Relaxed structures: P-421c Pd4S(001) on Fm-3m Cu(100)

1 cell of Pd4S(001) on 4 of Cu(100), with [100] along [011]; the film is strained by −1.7% and −1.7% in the plane and +2.6% along its normal. The learned potential PET-MAD placed the film on the substrate, for up to three pairs of terminations. DFT then relaxed up to 6 Å on each side of the interface, with the rest of the substrate held and the rest of the film rigid, and the same atoms of each slab alone.

The strained slab of P-421c Pd4S(001) alone (20 Pd and 5 S atoms), relaxed in r2SCAN+rVV10:
25
Lattice="5.0479 0 0 0 5.0479 0 0 0 26.88" pbc="T T F"
Pd 1.776 1.355 6.859
Pd 3.297 3.681 6.858
Pd 4.337 1.226 7.868
Pd 0.736 3.809 7.869
S 2.537 5.041 8.538
Pd 1.369 1.748 9.62
Pd 3.702 3.285 9.619
Pd 3.868 0.741 10.707
Pd 1.202 4.292 10.706
S 0.013 2.515 11.555
Pd 1.785 1.34 12.468
Pd 3.286 3.689 12.462
Pd 4.305 1.17 13.549
Pd 0.761 3.857 13.548
S 2.533 5.036 14.444
Pd 1.353 1.773 15.32
Pd 3.715 3.253 15.32
Pd 3.852 0.715 16.383
Pd 1.21 4.309 16.38
S 0 2.518 17.232
Pd 1.758 1.359 18.251
Pd 3.289 3.66 18.254
Pd 4.325 1.15 19.174
Pd 0.721 3.87 19.173
S 2.521 5.036 19.982

The interface (28 Cu, 20 Pd and 5 S atoms), relaxed in r2SCAN+rVV10:
53
Lattice="5.0479 0 0 0 5.0479 0 0 0 38.4" pbc="T T F"
Cu 0 2.523 6.531
Cu 2.524 2.523 6.531
Cu 0 5.047 6.531
Cu 2.524 5.047 6.531
Cu 1.261 1.261 8.249
Cu 3.785 1.261 8.249
Cu 1.261 3.784 8.249
Cu 3.785 3.784 8.249
Cu 0.001 0.001 10.027
Cu 2.525 0.001 10.027
Cu 0.001 2.525 10.027
Cu 2.525 2.525 10.027
Cu 1.262 1.262 11.781
Cu 3.786 1.262 11.781
Cu 1.262 3.786 11.781
Cu 3.786 3.786 11.781
Cu 0 2.523 13.531
Cu 2.525 2.523 13.524
Cu 0.001 5.047 13.57
Cu 2.525 5.047 13.559
Cu 1.274 1.309 15.332
Cu 3.779 1.301 15.312
Cu 1.27 3.743 15.312
Cu 3.776 3.735 15.332
Cu 0 5.046 16.909
Cu 2.525 5.043 16.975
Cu 0.005 2.523 17.217
Cu 2.529 2.519 17.23
Pd 1.185 0.833 18.912
Pd 3.868 4.207 18.914
S 2.538 2.51 19.692
Pd 0.812 3.662 20.643
Pd 4.252 1.354 20.654
Pd 1.751 1.145 21.715
Pd 3.312 3.867 21.715
S 0.011 5.029 22.649
Pd 3.862 1.756 23.517
Pd 1.191 3.246 23.518
Pd 1.347 0.723 24.593
Pd 3.704 4.27 24.595
S 2.529 2.492 25.488
Pd 4.303 1.319 26.386
Pd 0.757 3.669 26.381
Pd 1.794 1.125 27.385
Pd 3.253 3.751 27.683
S 0.061 4.983 28.266
Pd 0.798 3.042 29.124
Pd 3.686 1.313 29.297
Pd 1.235 0.628 30.338
Pd 3.044 3.622 30.611
Pd 0.346 3.272 31.761
Pd 4.113 0.772 31.908
S 2.208 1.981 31.934

The strained slab of P-421c Pd4S(001) alone (20 Pd and 5 S atoms), relaxed in r2SCAN+rVV10:
25
Lattice="5.0479 0 0 0 5.0479 0 0 0 25.92" pbc="T T F"
Pd 4.096 4.257 6.297
Pd 1.687 0.527 6.679
S 2.819 2.507 6.866
Pd 0.972 3.317 7.933
Pd 4.298 1.193 8.099
Pd 3.433 3.684 9.043
Pd 1.843 0.947 9.343
S 5 4.981 10.075
Pd 1.227 3.245 10.899
Pd 3.915 1.752 10.994
Pd 1.343 0.716 12.054
Pd 3.7 4.263 12.056
S 2.525 2.485 12.949
Pd 4.298 1.312 13.847
Pd 0.752 3.662 13.841
Pd 1.79 1.118 14.845
Pd 3.249 3.744 15.143
S 0.056 4.976 15.726
Pd 0.794 3.035 16.584
Pd 3.682 1.306 16.757
Pd 1.231 0.621 17.798
Pd 3.039 3.615 18.072
Pd 0.342 3.265 19.222
Pd 4.109 0.765 19.368
S 2.204 1.974 19.395

The interface (28 Cu, 20 Pd and 5 S atoms), relaxed in r2SCAN+rVV10:
53
Lattice="5.0479 0 0 0 5.0479 0 0 0 38.4" pbc="T T F"
Cu 0 2.523 6.586
Cu 2.524 2.523 6.586
Cu 0 5.047 6.586
Cu 2.524 5.047 6.586
Cu 1.261 1.261 8.304
Cu 3.785 1.261 8.304
Cu 1.261 3.784 8.304
Cu 3.785 3.784 8.304
Cu 0.001 0.001 10.082
Cu 2.525 0.001 10.082
Cu 0.001 2.525 10.082
Cu 2.525 2.525 10.082
Cu 1.262 1.262 11.835
Cu 3.786 1.262 11.835
Cu 1.262 3.786 11.835
Cu 3.786 3.786 11.835
Cu 0.001 0.004 13.615
Cu 2.521 0.002 13.599
Cu 2.524 2.525 13.586
Cu 5.046 2.525 13.6
Cu 1.279 1.29 15.382
Cu 3.762 1.281 15.377
Cu 1.283 3.77 15.383
Cu 3.765 3.772 15.368
Cu 4.987 0.019 16.991
Cu 2.594 2.479 17.213
Cu 0.042 2.566 17.185
Cu 2.513 5.044 17.215
S 0.872 4.748 18.935
Pd 4.095 1.179 19.112
Pd 2.814 3.667 19.492
Pd 1.753 1.171 20.457
Pd 0.168 3.405 20.643
S 3.323 2.426 21.575
Pd 4.607 0.659 22.216
Pd 2.206 4.251 22.382
Pd 2.013 1.712 23.445
Pd 4.7 3.196 23.451
S 0.835 4.97 24.318
Pd 4.11 1.099 25.211
Pd 2.608 3.797 25.216
Pd 1.585 1.267 26.296
Pd 0.081 3.627 26.298
S 3.359 2.441 27.198
Pd 4.55 0.669 28.062
Pd 2.173 4.221 28.055
Pd 2.022 1.69 29.121
Pd 4.698 3.198 29.123
S 0.827 4.971 30.179
Pd 4.064 1.146 30.931
Pd 2.645 3.747 30.927
Pd 1.593 1.304 31.856
Pd 0.069 3.598 31.864

The strained slab of P-421c Pd4S(001) alone (20 Pd and 5 S atoms), relaxed in r2SCAN+rVV10:
25
Lattice="5.0479 0 0 0 5.0479 0 0 0 26.88" pbc="T T F"
S 0.801 4.988 6.911
Pd 4.049 1.145 7.694
Pd 2.6 3.782 7.695
Pd 1.535 1.28 8.657
Pd 0.067 3.646 8.656
S 3.325 2.463 9.575
Pd 4.503 0.68 10.488
Pd 2.144 4.245 10.49
Pd 4.666 3.203 11.55
Pd 1.98 1.722 11.55
S 0.8 4.985 12.437
Pd 4.075 1.113 13.329
Pd 2.574 3.811 13.335
Pd 1.55 1.281 14.415
Pd 0.046 3.642 14.417
S 3.324 2.456 15.316
Pd 4.516 0.683 16.181
Pd 2.138 4.235 16.174
Pd 1.988 1.704 17.24
Pd 4.663 3.212 17.242
S 0.793 4.985 18.298
Pd 4.029 1.16 19.05
Pd 2.61 3.762 19.045
Pd 1.558 1.318 19.974
Pd 0.034 3.612 19.982
